Relaxed surfaces of MgWSr2O6 (I4/m)

Miller indices refer to the conventional cell with roughly a = 5.5 Å, c = 7.9 Å. A slab's termination, or an adsorbate's site, needn't be the most stable one. Unless it was free, the lattice is the bulk crystal's, which may come from another functional.

A (101) slab (6 Mg, 36 O, 12 Sr and 6 W atoms), relaxed in r2SCAN+rVV10:
60
Lattice="5.5852 0 0 -0.07 9.6331 0 0 0 29.0513" pbc="T T F"
Mg 5.466 9.545 8.151
O 3.716 9.144 8.626
O 1.132 8.363 8.832
O 0.339 1.575 8.865
O 4.255 3.747 8.873
O 3.153 6.488 8.858
Sr 0.002 6.184 9.013
Sr 2.811 1.759 9.122
O 1.372 4.107 9.058
W 0.041 3.197 9.939
W 2.771 7.95 9.854
O 1.597 6.991 11.033
O 4.296 7.51 10.961
O 2.541 9.535 11.013
O 4.365 2.195 11.066
Sr 2.816 4.742 11.096
O 5.37 4.718 11.113
O 1.444 2.513 11.165
Sr 0.098 0.029 11.255
Mg 2.852 1.56 12.272
Mg 0.019 6.395 12.251
Sr 2.803 7.991 13.328
O 4.236 0.57 13.398
Sr 0.047 3.176 13.357
O 3.063 3.243 13.414
O 1.363 5.369 13.435
O 4.042 5.777 13.418
O 0.236 8.063 13.394
O 1.348 0.913 13.482
W 2.828 4.776 14.526
W 0 9.593 14.526
O 1.613 3.776 15.633
O 4.293 4.184 15.617
O 2.592 6.31 15.637
O 4.308 8.639 15.569
O 5.42 1.49 15.658
Sr 2.852 1.562 15.723
Sr 0.023 6.377 15.694
O 1.419 8.982 15.654
Mg 0.051 3.158 16.8
Mg 2.803 7.993 16.779
Sr -0.028 9.524 17.796
O 0.286 4.834 17.939
O 4.211 7.04 17.886
O 3.114 0.017 18.038
O 4.058 2.562 18.018
Sr 2.839 4.811 17.956
O 1.29 7.358 17.985
O 1.359 2.043 18.09
W 0.029 6.356 19.113
W 2.884 1.602 19.197
Sr 2.844 7.794 19.929
Sr 0.068 3.369 20.038
O 4.283 5.446 19.994
O 4.523 1.19 20.22
O 2.502 3.065 20.193
O 1.4 5.806 20.178
O 5.316 7.978 20.186
O 1.939 0.409 20.425
Mg 0.189 0.008 20.9

A (110) slab (3 Mg, 18 O, 6 Sr and 3 W atoms), relaxed in r2SCAN+rVV10 with the first 10 atoms held:
30
Lattice="5.5852 0 0 -0.07 5.5848 0 0 0 25.559" pbc="T T F"
O 2.561 2.593 11.624
Sr 2.793 0 11.693
Sr -0.035 2.792 11.693
O 0.196 0.199 11.761
O 4.184 4.237 13.375
W 0 0 13.655
O 4.22 1.348 13.655
Mg 2.758 2.792 13.655
O 1.295 4.236 13.655
O 1.331 1.348 13.934
O 5.29 5.357 7.627
O 2.905 2.942 7.807
Sr 5.509 2.935 7.905
Sr 2.866 5.546 7.905
O 1.426 1.444 9.477
Mg 0.013 0.013 9.637
O 4.128 1.453 9.741
W 2.743 2.778 9.722
O 1.401 4.146 9.741
O 4.087 4.139 9.958
O 2.976 3.013 15.626
O 5.323 5.39 15.567
Sr 2.779 0.036 15.699
Sr 0.002 2.779 15.699
O 1.456 1.474 17.426
W 2.803 2.838 17.422
O 4.089 1.457 17.513
O 1.406 4.107 17.513
Mg 5.503 5.573 17.594
O 4.047 4.098 17.907
